Relaxed structures: amorphous Ta52Ga48 oxide

A learned potential made each cell by melting and quenching, and DFT then relaxed it at 0 K.

A cell of the glass, with its volume free (Ga16O69Ta18), relaxed in r2SCAN+rVV10:
103
Lattice="11.2341 0 0 0 11.2341 0 0 0 11.2341" pbc="T T T"
O 0.128 7.419 0.044
Ta 7.85 9.145 0.141
O 3.808 7.936 0.365
O 11.018 2.592 0.486
Ga 1.746 1.159 0.604
O 3.264 0.043 0.716
O 9.803 4.978 0.733
O 7.103 10.778 0.669
Ta 5.257 0.322 0.753
Ga 2.873 9.424 0.785
Ta 9.213 2.962 0.972
O 8.995 8.397 1.348
O 4.513 4.038 1.463
O 7.576 3.743 1.628
Ga 10.903 8.454 1.598
O 1.509 9.23 2.042
O 1.425 5.235 2.05
O 6.022 1.653 2.243
Ga 10.856 5.357 2.201
O 1.321 0.839 2.328
O 9.184 1.536 2.344
O 10.518 10.184 2.44
O 4.916 10.633 2.454
Ta 5.943 3.681 2.574
O 3.556 7.039 2.941
O 10.718 7.079 2.897
O 6.283 8.22 3.026
O 10.114 4.007 3.224
O 6.18 5.466 3.2
O 7.64 10.541 3.421
Ta 9.418 0.08 3.476
Ta 1.259 10.625 3.5
Ga 5.98 0.342 3.584
Ta 2.412 5.561 3.592
Ta 5.135 6.896 3.94
O 5.171 3.065 4.292
O 2.314 3.773 4.305
Ta 7.532 8.685 4.36
O 9.395 8.775 4.396
O 11.075 0.268 4.584
O 7.782 3.421 4.61
O 0.801 9.016 4.645
O 4.124 5.409 4.725
O 2.67 10.916 4.682
O 1.264 6.386 4.759
Ta 10.939 7.58 4.84
Ta 9.509 3.975 5.015
O 8.829 0.504 5.331
O 6.161 0.844 5.332
O 9.897 5.804 5.259
O 7.101 7.068 5.276
Ta 3.75 3.578 5.588
O 4.756 7.853 5.594
Ga 6.656 2.57 5.793
O 10.573 2.605 5.756
O 6.801 9.565 5.865
O 3.176 1.961 6.236
Ga 2.543 0.306 6.387
Ga 7.365 11.225 6.613
Ta 10.314 0.94 6.68
O 10.39 7.749 6.709
O 5.46 3.475 6.797
O 3.311 4.77 7.04
Ta 6.078 7.743 7.017
O 0.794 0.228 7.128
O 8.987 4.378 7.144
O 8.037 1.945 7.164
O 0.603 5.339 7.391
Ga 10.096 5.88 7.374
O 9.335 10.532 7.401
O 7.858 8.14 7.744
O 5.818 6.129 7.772
O 3.106 10.852 8.028
O 6.357 0.115 8.104
Ta 9.571 8.802 8.241
O 10.311 1.838 8.411
Ga 5.379 4.452 8.358
O 5.036 8.658 8.409
O 1.688 3.069 8.461
Ta 2.086 5.095 8.466
Ga 4.851 10.583 8.602
Ta 8.55 3.093 8.683
O 0.239 9.21 8.677
O 9.923 6.817 9.033
O 2.293 6.898 8.995
Ga 1.409 10.717 8.977
O 6.973 3.907 9.114
O 10.083 4.068 9.46
O 3.984 4.477 9.559
Ta 0.465 2.824 9.807
Ga 1.2 8.032 9.866
O 9.014 9.466 9.958
O 0.873 0.83 10.14
O 0.998 4.819 10.174
Ga 4.959 8.331 10.305
Ga 10.592 5.766 10.447
O 2.026 9.58 10.365
O 5.048 10.266 10.433
O 8.535 2.337 10.601
O 6.668 7.856 10.785
O 5.032 1.881 10.987
Ga 3.939 3.384 11.041
O 2.227 2.756 11.103

A cell of the glass, with its volume free (Ga16O69Ta18), relaxed in r2SCAN+rVV10:
103
Lattice="11.1766 0 0 0 11.1766 0 0 0 11.1766" pbc="T T T"
O 0.733 6.8 0.158
O 3.801 7.633 0.448
O 3.117 2.518 0.507
Ga 3.262 0.671 0.595
Ta 8.368 1.31 0.948
O 10.19 4.682 0.86
O 2.679 4.948 0.909
O 7.524 5.312 0.962
O 1.325 9.236 0.956
Ga 2.343 6.797 1.138
O 4.934 0.556 1.364
O 10.153 9.538 1.357
O 10.122 0.949 1.467
O 7.376 8.493 1.558
Ta 0.411 10.882 1.593
O 8.586 3.094 1.725
O 2.304 0.166 2.114
Ta 3.295 3.615 2.145
O 5.064 4.198 2.222
O 7.316 0.695 2.418
Ga 6.559 5.17 2.514
Ta 9.523 4.69 2.671
O 1.523 2.918 2.847
O 2.39 6.831 2.935
O 9.751 6.526 3
Ta 5.524 0.65 3.115
O 3.782 1.777 3.306
Ga 6.864 8.491 3.299
O 5.534 9.839 3.351
O 0.342 0.173 3.481
O 6.306 6.698 3.525
O 7.863 4.41 3.732
Ta 1.95 1.169 3.859
O 10.526 3.819 3.897
O 6.033 2.414 4.033
O 3.214 4.209 4.092
O 8.585 9.065 4.095
Ga 10.119 7.824 4.22
O 0.677 8.484 4.351
Ga 1.16 3.95 4.473
Ga 7.733 2.717 4.671
O 8.453 1.019 4.79
Ta 2.291 7.096 4.777
Ga 4.723 3.482 4.958
O 0.843 5.686 5.001
O 3.004 8.882 5.12
O 5.121 0.259 5.163
Ga 4.685 9.61 5.168
O 2.42 0.073 5.268
Ga 5.709 6.499 5.337
O 1.403 2.375 5.446
O 3.892 6.433 5.391
O 6.049 8.36 5.443
Ta 8.797 10.491 5.413
Ga 1.191 9.833 5.565
O 5.942 4.693 5.76
O 10.543 10.413 5.811
O 9.998 7.256 5.939
O 4.204 2.447 6.344
O 7.779 3.077 6.455
O 1.578 7.094 6.76
O 7.736 9.895 6.811
Ta 11.005 5.938 6.858
Ta 4.572 0.781 7.084
O 0.359 4.139 7.105
O 9.149 5.27 7.147
O 6.718 6.655 7.118
O 5.041 9.971 7.184
Ga 1.304 2.569 7.336
Ta 7.437 4.712 7.264
O 1.27 9.856 7.407
Ta 6.405 8.56 7.584
O 2.992 0.514 8.015
O 5.792 1.303 8.398
O 2.65 3.126 8.468
Ga 1.96 7.134 8.533
O 0.559 1.281 8.552
O 0.178 6.483 8.746
O 4.927 7.99 8.789
O 7.211 4.075 9.048
Ta 1.581 10.668 8.982
O 7.448 8.678 9.106
O 2.824 5.815 9.443
O 2.327 8.7 9.381
Ga 6.045 2.651 9.563
O 9.355 5.128 9.767
O 11.122 9.819 9.758
Ta 2.924 4.054 10.035
O 4.754 3.791 10.059
Ga 0.082 2.078 10.228
O 0.882 3.768 10.298
Ta 4.148 8.843 10.288
Ga 11.068 5.369 10.38
O 3.269 10.659 10.354
O 9.482 2.369 10.537
O 9.219 7.887 10.783
O 5.784 9.514 10.869
Ta 8.435 4.083 10.974
Ta 7.693 9.111 11.027
O 8.212 10.898 11.009
O 1.036 0.69 11.082
O 7.072 2.438 11.06
Ta 10.958 8.532 11.099

A cell of the glass, with its volume free (Ga16O69Ta18), relaxed in r2SCAN+rVV10:
103
Lattice="11.0476 0 0 0 11.0476 0 0 0 11.0476" pbc="T T T"
O 7.052 9.373 0
Ga 10.454 6.936 0.21
O 7.675 4.587 0.296
O 2.68 6.498 0.474
O 0.744 8.271 0.479
O 8.696 7.337 0.551
O 3.957 3.989 0.666
O 4.407 8.433 0.689
Ga 4.387 2.06 0.787
Ta 9.765 0.853 1.016
O 5.03 0.211 1.117
O 0.755 1.915 1.146
O 9.108 2.802 1.247
O 6.591 7.177 1.538
O 9.299 10.026 1.508
Ga 7.393 3.407 1.731
O 5.922 2.363 1.902
O 10.912 6.206 1.905
Ga 1.611 7.026 1.924
Ta 8.095 8.662 1.866
O 3.142 2.34 2.346
Ga 6.293 0.504 2.517
Ta 5.076 7.716 2.537
O 6.385 9.479 2.548
O 1.923 10.682 2.456
Ta 3.583 4.364 2.562
O 4.748 5.854 2.61
O 8.087 0.875 2.667
O 2.105 5.322 2.833
Ta 1.492 1.527 2.896
O 3.113 7.999 2.857
O 10.617 0.847 2.968
O 7.332 4.471 3.192
O 0.702 8.233 3.235
O 8.893 7.911 3.348
Ga 10.379 6.804 3.606
Ta 2.025 9.429 3.816
Ga 9.199 0.892 4.142
O 1.071 2.858 4.149
O 5.567 0.655 4.227
O 4.024 3.707 4.344
O 5.697 7.693 4.327
O 9.549 5.324 4.519
O 2.643 0.662 4.606
O 3.816 9.459 4.716
O 8.946 2.528 4.915
Ta 8.015 4.1 4.857
O 0.484 6.68 5.251
Ta 4.277 0.243 5.407
O 1.043 9.566 5.5
O 6.338 3.553 5.645
O 9.598 10.852 5.552
Ga 1.103 3.081 5.943
Ta 4.722 7.894 5.917
O 4.574 5.896 5.961
Ta 4.545 4.083 6.084
Ga 10.075 5.619 6.323
O 0.865 1.369 6.555
O 8.198 5.129 6.578
O 2.91 7.816 6.561
O 5.048 9.925 6.659
O 4.571 1.672 6.82
O 2.696 3.818 6.754
Ta 1.017 7.677 6.768
Ta 11.003 10.854 6.765
O 0.096 4.23 6.972
O 9.86 7.355 7.006
O 6.095 7.659 7.129
O 0.495 9.204 7.84
O 7.367 1.309 7.984
O 5.581 4.013 8.079
Ga 7.302 4.936 8.146
O 1.112 6.371 8.059
Ga 6.064 9.274 8.071
Ga 1.706 4.631 8.241
O 10.039 0.145 8.325
Ta 5.675 1.769 8.416
Ga 8.846 7.868 8.444
O 7.851 9.502 8.391
O 8.337 3.651 8.965
O 1.555 0.001 9.084
Ga 8.412 0.153 9.063
O 3.315 5.46 9.094
O 7.746 6.494 9.114
O 5.437 0.058 9.252
O 1.666 3.112 9.266
O 4.908 8.634 9.366
O 2.354 8.428 9.557
O 10.144 8.287 9.695
Ta 0.694 9.376 9.897
Ga 4.632 4.394 9.978
O 5.317 2.605 10.109
Ta 3.636 7.15 10.124
Ta 1.322 1.525 10.213
O 10.39 2.197 10.245
O 10.411 5.287 10.338
O 5.396 6.065 10.368
Ta 9.364 3.773 10.493
O 8.32 0.702 10.791
O 3.027 1.291 10.863
Ta 5.356 9.879 10.88
Ga 7.167 6.355 10.968
O 0.081 10.905 11.013

A cell of the glass, with its volume free (Ga16O69Ta18), relaxed in r2SCAN+rVV10:
103
Lattice="11.3246 0 0 0 11.3246 0 0 0 11.3246" pbc="T T T"
O 0.181 2.116 0.045
O 6.864 10.21 0.108
O 2.35 3.253 0.264
O 1.977 6.998 0.27
Ta 4.269 3.358 0.472
O 9.178 0.939 1.15
Ta 9.837 5.765 1.259
Ga 6.698 5.673 1.378
O 6.848 7.557 1.384
Ga 0.866 3.169 1.503
O 5.277 4.566 1.493
O 0.126 4.897 1.469
O 0.689 9.032 1.584
Ta 7.158 9.326 1.649
O 4.414 1.998 1.843
O 8.325 4.836 1.752
Ta 2.091 7.698 1.954
O 3.38 9.084 2.112
O 8.969 9.501 2.056
O 9.946 7.265 2.325
O 10.727 2.692 2.695
O 3.168 6.371 2.844
Ta 9.625 1.082 2.939
Ta 10.649 9.014 2.906
O 1.98 2.997 2.988
O 5.985 9.911 3.068
O 10.845 11.02 3.164
Ga 3.742 2.481 3.427
O 6.305 6.043 3.464
O 8.05 0.179 3.597
O 0.932 7.615 3.594
Ta 4.053 9.571 3.827
O 4.311 4.093 4.115
O 8.874 2.507 4.207
Ga 10.311 3.817 4.223
Ta 4.42 5.912 4.256
O 9.201 5.274 4.374
O 4.579 7.997 4.529
O 4.717 11.296 4.638
O 0.629 4.767 4.742
Ga 1.539 3.097 4.804
O 10.282 8.944 4.767
Ta 6.643 11.103 4.803
O 2.579 10.085 4.858
Ta 7.495 5.773 4.967
O 3.005 1.966 5.083
Ga 1.065 6.534 5.124
O 11.206 2.436 5.333
O 2.885 6.206 5.639
O 6.731 1.296 5.83
Ga 8.081 2.479 5.831
Ga 3.032 0.265 5.945
O 5.538 5.79 5.87
O 7.813 7.264 5.918
O 7.064 9.741 5.894
O 7.271 4.127 5.987
O 10.21 11.206 6.418
O 0.251 7.405 6.572
Ta 10.589 9.376 6.611
O 1.408 0.664 6.735
Ta 11.174 1.533 7.088
O 9.169 2.269 7.29
Ga 5.801 4.476 7.276
Ga 7.414 8.522 7.312
Ga 3.464 6.715 7.355
O 4.044 0.079 7.501
O 4.862 2.927 7.507
O 3.847 8.507 7.471
O 9.211 8.89 7.657
O 0.751 3.128 7.826
O 0.585 9.782 7.982
O 4.79 5.739 8.248
O 9.857 5.654 8.258
Ga 0.154 6.512 8.271
O 2.034 6.328 8.497
O 6.335 9.553 8.487
O 7.297 4.201 8.563
O 7.358 7.064 8.553
O 6.637 1.255 8.712
Ta 4.597 1.518 8.702
Ga 8.013 2.457 8.771
Ta 4.364 9.419 9.032
O 11.179 1.251 9.08
O 2.783 1.962 9.287
Ta 8.292 5.716 9.305
Ta 1.131 2.76 9.704
O 0.067 7.721 9.714
Ga 6.873 10.925 9.673
O 8.692 11.262 9.732
Ta 0.753 9.433 9.792
O 2.601 9.632 9.911
O 4.9 11.156 9.858
O 0.773 4.603 9.994
Ga 5.201 6.203 9.996
O 4.739 7.975 10.131
O 9.086 2.623 10.212
Ga 2.177 5.731 10.289
O 5.129 2.579 10.39
Ta 9.928 0.937 10.679
O 3.855 5.133 10.71
O 6.783 5.671 10.763
O 9.398 6.21 10.84
O 11.086 10.617 10.83
